Relaxed structures: P63/mmc Cr2AlC(0001) on P63/mmc LaSeF(0001)

9 cells of Cr2AlC(0001) on 4 of LaSeF(0001), with [1-210] along [11-20]; the film is strained by −0.7% and −0.7% in the plane and +0.3% along its normal. The learned potential PET-MAD placed the film on the substrate, for up to three pairs of terminations. DFT then relaxed up to 6 Å on each side of the interface, with the rest of the substrate held and the rest of the film rigid, and the same atoms of each slab alone.

The interface (18 Al, 18 C, 36 Cr, 20 F, 20 La and 20 Se atoms), relaxed in r2SCAN+rVV10:
132
Lattice="-8.4107 0 0 4.2054 -7.2839 0 0 0 46.08" pbc="T T F"
Se -4.077 -7.21 6.791
Se -6.18 -3.568 6.791
F -0.27 -5.011 8.076
F -2.372 -1.369 8.076
La 2.196 -6.018 8.376
La 0.093 -2.376 8.376
F -4.106 -4.803 8.714
F -6.209 -1.161 8.714
La -2.202 -6.13 8.819
La -4.305 -2.488 8.819
Se 0.065 -7.244 10.651
Se 2.031 -3.683 10.687
Se -2.038 -3.602 10.651
Se -0.072 -0.041 10.687
F -2.103 -6.07 12.719
F 2.103 -6.07 12.719
La -4.205 -4.856 12.719
La 0 -4.856 12.719
F -4.205 -2.428 12.719
F 0 -2.428 12.719
La -6.308 -1.214 12.719
La -2.103 -1.214 12.719
Se -2.103 -3.642 14.767
Se 2.103 -3.642 14.767
Se -4.205 0 14.767
Se 0 0 14.767
La -2.103 -6.07 16.815
La 2.103 -6.07 16.815
F -4.205 -4.856 16.815
F 0 -4.856 16.815
La -4.205 -2.428 16.815
La 0 -2.428 16.815
F -6.308 -1.214 16.815
F -2.103 -1.214 16.815
Se -2.103 -3.642 18.864
Se 2.103 -3.642 18.864
Se -4.205 0 18.864
Se 0 0 18.864
F -2.103 -6.07 20.912
F 2.103 -6.07 20.912
La -4.205 -4.856 20.912
La 0 -4.856 20.912
F -4.205 -2.428 20.912
F 0 -2.428 20.912
La -6.308 -1.214 20.912
La -2.103 -1.214 20.912
Se -2.101 -3.643 22.945
Se -4.205 -7.254 22.99
Se -6.283 -3.657 22.988
Se -4.224 -0.011 22.957
La 0.017 -2.418 24.924
La -2.113 -6.045 24.963
F 0.084 -4.871 25.013
La -4.186 -2.448 24.953
F -2.073 -1.134 25.012
F -6.377 -1.256 25.09
La 2.09 -6.079 25.226
F -4.258 -4.882 25.151
Se -1.897 -3.523 26.757
Se -4.433 -0.136 26.812
Cr -4.514 -6.686 28.565
Cr -1.677 -6.699 28.637
Cr 1.064 -6.668 28.629
Cr -5.946 -4.212 28.566
Cr -3.104 -4.222 28.641
Cr -0.363 -4.193 28.605
Cr -1.709 -1.862 28.608
Cr -7.318 -1.8 28.61
Cr -4.536 -1.748 28.64
C -4.548 -5.054 29.575
C 1.08 -5.026 29.597
C -5.929 -2.621 29.624
C -7.334 -0.186 29.62
C -1.708 -0.196 29.595
C -1.717 -5.047 29.668
C -3.122 -2.609 29.67
C -0.316 -2.611 29.666
C -4.508 -0.176 29.754
Cr -3.145 -5.853 30.702
Cr -0.303 -5.824 30.747
Cr 2.493 -5.846 30.694
Cr -4.538 -3.445 30.702
Cr 1.094 -3.429 30.72
Cr -5.943 -1.007 30.731
Cr -3.091 -0.991 30.75
Cr -0.317 -0.984 30.721
Cr -1.723 -3.429 30.771
Al -4.53 -6.655 32.811
Al -1.732 -6.654 32.82
Al 1.087 -6.653 32.822
Al -5.93 -4.232 32.813
Al -3.136 -4.237 32.819
Al -0.315 -4.226 32.829
Al -7.333 -1.802 32.821
Al -4.529 -1.809 32.82
Al -1.716 -1.799 32.829
Cr -3.122 -5.851 34.9
Cr -0.318 -5.851 34.9
Cr 2.485 -5.851 34.9
Cr -4.524 -3.423 34.9
Cr -1.72 -3.423 34.9
Cr 1.084 -3.423 34.9
Cr -5.925 -0.995 34.9
Cr -3.122 -0.995 34.9
Cr -0.318 -0.995 34.9
C -4.525 -5.042 35.989
C -1.722 -5.042 35.989
C 1.082 -5.042 35.989
C -5.927 -2.614 35.989
C -3.124 -2.614 35.989
C -0.32 -2.614 35.989
C -7.329 -0.186 35.989
C -4.525 -0.186 35.989
C -1.722 -0.186 35.989
Cr -4.525 -6.66 37.055
Cr -1.721 -6.66 37.055
Cr 1.083 -6.66 37.055
Cr -5.926 -4.232 37.055
Cr -3.123 -4.232 37.055
Cr -0.319 -4.232 37.055
Cr -7.328 -1.804 37.055
Cr -4.525 -1.804 37.055
Cr -1.721 -1.804 37.055
Al -3.127 -5.849 39.236
Al -0.323 -5.849 39.236
Al 2.481 -5.849 39.236
Al -4.528 -3.421 39.236
Al -1.725 -3.421 39.236
Al 1.079 -3.421 39.236
Al -5.93 -0.993 39.236
Al -3.127 -0.993 39.236
Al -0.323 -0.993 39.236

The strained slab of P63/mmc Cr2AlC(0001) alone (18 Al, 18 C and 36 Cr atoms), relaxed in r2SCAN+rVV10:
72
Lattice="-8.4107 0 0 4.2054 -7.2839 0 0 0 24" pbc="T T F"
Cr -4.521 -6.658 6.718
Cr -1.717 -6.658 6.718
Cr 1.086 -6.658 6.718
Cr -5.923 -4.23 6.718
Cr -3.119 -4.23 6.718
Cr -0.315 -4.23 6.718
Cr -7.324 -1.802 6.718
Cr -4.521 -1.802 6.718
Cr -1.717 -1.802 6.718
C -4.518 -5.041 7.734
C -1.714 -5.041 7.734
C 1.089 -5.041 7.734
C -5.919 -2.613 7.734
C -3.116 -2.613 7.734
C -0.312 -2.613 7.734
C -7.321 -0.185 7.734
C -4.518 -0.185 7.734
C -1.714 -0.185 7.734
Cr -3.11 -5.854 8.828
Cr -0.307 -5.854 8.828
Cr 2.497 -5.854 8.828
Cr -4.512 -3.426 8.828
Cr -1.708 -3.426 8.828
Cr 1.095 -3.426 8.828
Cr -5.914 -0.998 8.828
Cr -3.11 -0.998 8.828
Cr -0.306 -0.998 8.828
Al -4.523 -6.657 10.919
Al -1.719 -6.657 10.919
Al 1.084 -6.657 10.919
Al -5.925 -4.23 10.919
Al -3.121 -4.23 10.919
Al -0.318 -4.23 10.919
Al -7.327 -1.802 10.919
Al -4.523 -1.802 10.919
Al -1.719 -1.802 10.919
Cr -3.116 -5.851 12.999
Cr -0.313 -5.851 12.999
Cr 2.491 -5.851 12.999
Cr -4.518 -3.424 12.999
Cr -1.715 -3.424 12.999
Cr 1.089 -3.424 12.999
Cr -5.92 -0.996 12.999
Cr -3.116 -0.996 12.999
Cr -0.313 -0.996 12.999
C -4.52 -5.043 14.088
C -1.716 -5.043 14.088
C 1.087 -5.043 14.088
C -5.922 -2.615 14.088
C -3.118 -2.615 14.088
C -0.314 -2.615 14.088
C -7.323 -0.187 14.088
C -4.52 -0.187 14.088
C -1.716 -0.187 14.088
Cr -4.519 -6.661 15.155
Cr -1.716 -6.661 15.155
Cr 1.088 -6.661 15.155
Cr -5.921 -4.233 15.155
Cr -3.117 -4.233 15.155
Cr -0.314 -4.233 15.155
Cr -7.323 -1.805 15.155
Cr -4.519 -1.805 15.155
Cr -1.716 -1.805 15.155
Al -3.121 -5.85 17.335
Al -0.318 -5.85 17.335
Al 2.486 -5.85 17.335
Al -4.523 -3.422 17.335
Al -1.719 -3.422 17.335
Al 1.084 -3.422 17.335
Al -5.925 -0.994 17.335
Al -3.121 -0.994 17.335
Al -0.318 -0.994 17.335

The interface (18 Al, 18 C, 36 Cr, 20 F, 20 La and 20 Se atoms), relaxed in r2SCAN+rVV10:
132
Lattice="-8.4107 0 0 4.2054 -7.2839 0 0 0 46.08" pbc="T T F"
Se -4.077 -7.21 6.828
Se -6.18 -3.568 6.828
F -0.27 -5.011 8.114
F -2.372 -1.369 8.114
La 2.196 -6.018 8.414
La 0.093 -2.376 8.414
F -4.106 -4.803 8.752
F -6.209 -1.161 8.752
La -2.202 -6.13 8.857
La -4.305 -2.488 8.857
Se 0.065 -7.244 10.689
Se 2.031 -3.683 10.724
Se -2.038 -3.602 10.689
Se -0.072 -0.041 10.724
F -2.103 -6.07 12.757
F 2.103 -6.07 12.757
La -4.205 -4.856 12.757
La 0 -4.856 12.757
F -4.205 -2.428 12.757
F 0 -2.428 12.757
La -6.308 -1.214 12.757
La -2.103 -1.214 12.757
Se -2.103 -3.642 14.805
Se 2.103 -3.642 14.805
Se -4.205 0 14.805
Se 0 0 14.805
La -2.103 -6.07 16.853
La 2.103 -6.07 16.853
F -4.205 -4.856 16.853
F 0 -4.856 16.853
La -4.205 -2.428 16.853
La 0 -2.428 16.853
F -6.308 -1.214 16.853
F -2.103 -1.214 16.853
Se -2.103 -3.642 18.901
Se 2.103 -3.642 18.901
Se -4.205 0 18.901
Se 0 0 18.901
F -2.103 -6.07 20.95
F 2.103 -6.07 20.95
La -4.205 -4.856 20.95
La 0 -4.856 20.95
F -4.205 -2.428 20.95
F 0 -2.428 20.95
La -6.308 -1.214 20.95
La -2.103 -1.214 20.95
Se -4.198 -7.275 23.038
Se -0.006 -7.264 22.997
Se -2.104 -3.653 22.993
Se 2.083 -3.644 23.036
La -4.218 -2.413 24.89
La -2.112 -6.084 24.987
La 2.109 -6.05 25.105
La -0.009 -2.415 25.138
F -2.032 -1.173 25.05
F -4.275 -4.884 25.186
F 0.034 -4.804 25.15
F -6.355 -1.237 25.158
Se -2.298 -3.672 26.825
Se -4.148 -0.047 26.815
Al 1.676 -3.18 28.45
Al 0.242 -0.695 28.454
Al 2.995 -5.626 28.665
Al -5.449 -0.78 28.748
Al -2.611 -5.673 28.768
Al 0.31 -5.596 28.784
Al -4.031 -3.187 28.783
Al -1.036 -3.096 28.806
Al -2.501 -0.687 28.782
Cr -1.167 -6.414 30.728
Cr -2.583 -3.997 30.746
Cr -6.8 -1.569 30.723
Cr -3.973 -1.567 30.724
Cr -4.007 -6.434 30.757
Cr 1.63 -6.415 30.775
Cr -5.406 -4.005 30.758
Cr 0.252 -3.979 30.751
Cr -1.161 -1.555 30.756
C -2.58 -7.232 31.802
C 0.223 -7.231 31.82
C -3.986 -4.805 31.815
C -1.172 -4.796 31.81
C -5.388 -2.37 31.8
C -2.574 -2.375 31.813
C 0.226 -2.369 31.834
C 3.023 -7.23 31.852
C 1.623 -4.802 31.855
Cr -2.575 -5.613 32.889
Cr 0.214 -5.612 32.909
Cr 3.031 -5.607 32.915
Cr -3.983 -3.18 32.889
Cr -1.177 -3.185 32.898
Cr 1.631 -3.175 32.903
Cr -5.383 -0.755 32.88
Cr -2.588 -0.762 32.906
Cr 0.23 -0.751 32.904
Al -3.986 -6.419 34.978
Al -1.182 -6.419 34.978
Al 1.621 -6.419 34.978
Al -5.388 -3.991 34.978
Al -2.584 -3.991 34.978
Al 0.219 -3.991 34.978
Al -6.79 -1.563 34.978
Al -3.986 -1.563 34.978
Al -1.182 -1.563 34.978
Cr -2.582 -5.606 37.082
Cr 0.222 -5.606 37.082
Cr 3.025 -5.606 37.082
Cr -3.984 -3.178 37.082
Cr -1.18 -3.178 37.082
Cr 1.624 -3.178 37.082
Cr -5.385 -0.75 37.082
Cr -2.582 -0.75 37.082
Cr 0.222 -0.75 37.082
C -2.584 -7.226 38.185
C 0.22 -7.226 38.185
C 3.023 -7.226 38.185
C -3.985 -4.798 38.185
C -1.182 -4.798 38.185
C 1.622 -4.798 38.185
C -5.387 -2.37 38.185
C -2.584 -2.37 38.185
C 0.22 -2.37 38.185
Cr -3.985 -6.417 39.212
Cr -1.182 -6.417 39.212
Cr 1.622 -6.417 39.212
Cr -5.387 -3.989 39.212
Cr -2.583 -3.989 39.212
Cr 0.22 -3.989 39.212
Cr -6.789 -1.561 39.212
Cr -3.985 -1.561 39.212
Cr -1.182 -1.561 39.212

The strained slab of P63/mmc Cr2AlC(0001) alone (18 Al, 18 C and 36 Cr atoms), relaxed in r2SCAN+rVV10:
72
Lattice="-8.4107 0 0 4.2054 -7.2839 0 0 0 24" pbc="T T F"
Al -2.578 -5.61 6.792
Al 0.225 -5.61 6.792
Al 3.029 -5.61 6.792
Al -3.98 -3.182 6.792
Al -1.177 -3.182 6.792
Al 1.627 -3.182 6.792
Al -5.382 -0.754 6.792
Al -2.578 -0.754 6.792
Al 0.225 -0.754 6.792
Cr -3.994 -6.411 8.871
Cr -1.191 -6.411 8.871
Cr 1.613 -6.411 8.871
Cr -5.396 -3.983 8.871
Cr -2.593 -3.983 8.871
Cr 0.211 -3.983 8.871
Cr -6.798 -1.555 8.871
Cr -3.994 -1.555 8.871
Cr -1.191 -1.555 8.871
C -2.591 -7.221 9.949
C 0.213 -7.221 9.949
C 3.017 -7.221 9.949
C -3.992 -4.793 9.948
C -1.189 -4.793 9.948
C 1.615 -4.793 9.948
C -5.394 -2.365 9.948
C -2.591 -2.365 9.948
C 0.213 -2.365 9.949
Cr -2.588 -5.604 11.024
Cr 0.215 -5.604 11.024
Cr 3.019 -5.604 11.024
Cr -3.99 -3.176 11.024
Cr -1.187 -3.176 11.024
Cr 1.617 -3.176 11.024
Cr -5.392 -0.748 11.024
Cr -2.588 -0.748 11.024
Cr 0.215 -0.748 11.024
Al -3.992 -6.414 13.105
Al -1.188 -6.414 13.105
Al 1.615 -6.414 13.105
Al -5.394 -3.986 13.105
Al -2.59 -3.986 13.105
Al 0.213 -3.986 13.105
Al -6.795 -1.558 13.105
Al -3.992 -1.558 13.105
Al -1.188 -1.558 13.105
Cr -2.588 -5.601 15.21
Cr 0.216 -5.601 15.21
Cr 3.019 -5.601 15.21
Cr -3.989 -3.173 15.21
Cr -1.186 -3.173 15.21
Cr 1.618 -3.173 15.21
Cr -5.391 -0.745 15.21
Cr -2.588 -0.745 15.21
Cr 0.216 -0.745 15.21
C -2.59 -7.22 16.312
C 0.214 -7.22 16.312
C 3.018 -7.22 16.312
C -3.991 -4.792 16.312
C -1.188 -4.792 16.312
C 1.616 -4.792 16.312
C -5.393 -2.364 16.312
C -2.59 -2.364 16.312
C 0.214 -2.364 16.312
Cr -3.991 -6.412 17.339
Cr -1.188 -6.412 17.339
Cr 1.616 -6.412 17.339
Cr -5.393 -3.984 17.339
Cr -2.589 -3.984 17.339
Cr 0.214 -3.984 17.339
Cr -6.795 -1.556 17.339
Cr -3.991 -1.556 17.339
Cr -1.188 -1.556 17.339

The interface (18 Al, 18 C, 36 Cr, 20 F, 20 La and 20 Se atoms), relaxed in r2SCAN+rVV10:
132
Lattice="-8.4107 0 0 4.2054 -7.2839 0 0 0 48" pbc="T T F"
F -3.636 -4.532 6.822
F -5.739 -0.89 6.822
La -2.314 -6.198 7.93
La -4.417 -2.556 7.93
Se -2.137 -3.663 9.528
Se -4.24 -0.021 9.528
Se 2.102 -3.642 9.605
Se -0.001 0 9.605
F -2.073 -6.056 11.637
F 2.086 -6.084 11.601
La -4.209 -4.862 11.621
La 0.014 -4.853 11.599
F -4.175 -2.413 11.637
F -0.017 -2.442 11.601
La -6.312 -1.221 11.621
La -2.089 -1.211 11.599
Se -2.103 -3.642 13.669
Se 2.103 -3.642 13.669
Se -4.205 0 13.669
Se 0 0 13.669
La -2.103 -6.07 15.717
La 2.103 -6.07 15.717
F -4.205 -4.856 15.717
F 0 -4.856 15.717
La -4.205 -2.428 15.717
La 0 -2.428 15.717
F -6.308 -1.214 15.717
F -2.103 -1.214 15.717
Se -2.103 -3.642 17.765
Se 2.103 -3.642 17.765
Se -4.205 0 17.765
Se 0 0 17.765
F -2.103 -6.07 19.813
F 2.103 -6.07 19.813
La -4.205 -4.856 19.813
La 0 -4.856 19.813
F -4.205 -2.428 19.813
F 0 -2.428 19.813
La -6.308 -1.214 19.813
La -2.103 -1.214 19.813
Se -2.103 -3.642 21.862
Se 2.103 -3.642 21.862
Se -4.205 0 21.862
Se 0 0 21.862
La -2.091 -6.06 23.913
La 2.064 -6.088 23.898
F 0.032 -4.844 23.921
La -4.197 -2.413 23.915
La -0.03 -2.441 23.902
F -6.349 -1.229 23.924
F -2.081 -1.187 23.919
F -4.278 -4.89 23.98
Se -0.003 -7.28 25.945
Se -2.117 -3.646 25.862
Se 2.062 -3.577 26.058
Se 0.012 -0.043 26.054
La -4.13 -4.793 27.471
La -6.181 -1.108 27.602
F -2.233 -5.403 28.901
F -3.543 -2.923 28.928
Al -6.48 -2.949 30.607
Al -7.892 -0.552 30.625
Al -2.248 -5.451 30.678
Al -5.128 -5.412 30.705
Al -3.722 -2.914 30.689
Al -0.755 -2.909 30.722
Al -5.073 -0.539 30.695
Al 0.573 -5.402 30.756
Al -2.261 -0.473 30.763
Cr -3.677 -6.198 32.732
Cr -0.857 -6.194 32.742
Cr -5.085 -3.763 32.738
Cr -2.259 -3.757 32.661
Cr -3.672 -1.322 32.741
Cr 1.943 -6.185 32.793
Cr 0.557 -3.761 32.766
Cr -6.484 -1.337 32.769
Cr -0.856 -1.321 32.766
C -2.268 -6.994 33.819
C 0.535 -6.997 33.843
C 3.341 -6.994 33.848
C -3.662 -4.567 33.783
C -0.865 -4.567 33.801
C -5.069 -2.145 33.82
C -2.265 -2.147 33.798
C 0.533 -2.143 33.845
C 1.942 -4.568 33.853
Cr -5.056 -5.371 34.906
Cr -2.268 -5.367 34.878
Cr 0.529 -5.377 34.915
Cr -3.659 -2.958 34.878
Cr -0.876 -2.958 34.892
Cr -6.467 -2.949 34.911
Cr -7.873 -0.517 34.907
Cr -5.072 -0.523 34.901
Cr -2.268 -0.535 34.908
Al -3.673 -6.186 36.978
Al -0.869 -6.186 36.978
Al 1.934 -6.186 36.978
Al -5.075 -3.758 36.978
Al -2.271 -3.758 36.978
Al 0.533 -3.758 36.978
Al -6.476 -1.331 36.978
Al -3.673 -1.331 36.978
Al -0.869 -1.331 36.978
Cr -5.072 -5.373 39.082
Cr -2.269 -5.373 39.082
Cr 0.535 -5.373 39.082
Cr -6.474 -2.946 39.082
Cr -3.67 -2.946 39.082
Cr -0.867 -2.946 39.082
Cr -7.876 -0.517 39.082
Cr -5.072 -0.517 39.082
Cr -2.269 -0.517 39.082
C -2.271 -6.993 40.184
C 0.533 -6.993 40.184
C 3.337 -6.993 40.184
C -3.672 -4.565 40.184
C -0.869 -4.565 40.184
C 1.935 -4.565 40.184
C -5.074 -2.137 40.184
C -2.271 -2.137 40.184
C 0.533 -2.137 40.184
Cr -3.672 -6.185 41.212
Cr -0.868 -6.185 41.212
Cr 1.935 -6.185 41.212
Cr -5.074 -3.757 41.212
Cr -2.27 -3.757 41.212
Cr 0.533 -3.757 41.212
Cr -6.476 -1.329 41.212
Cr -3.672 -1.329 41.212
Cr -0.868 -1.329 41.212
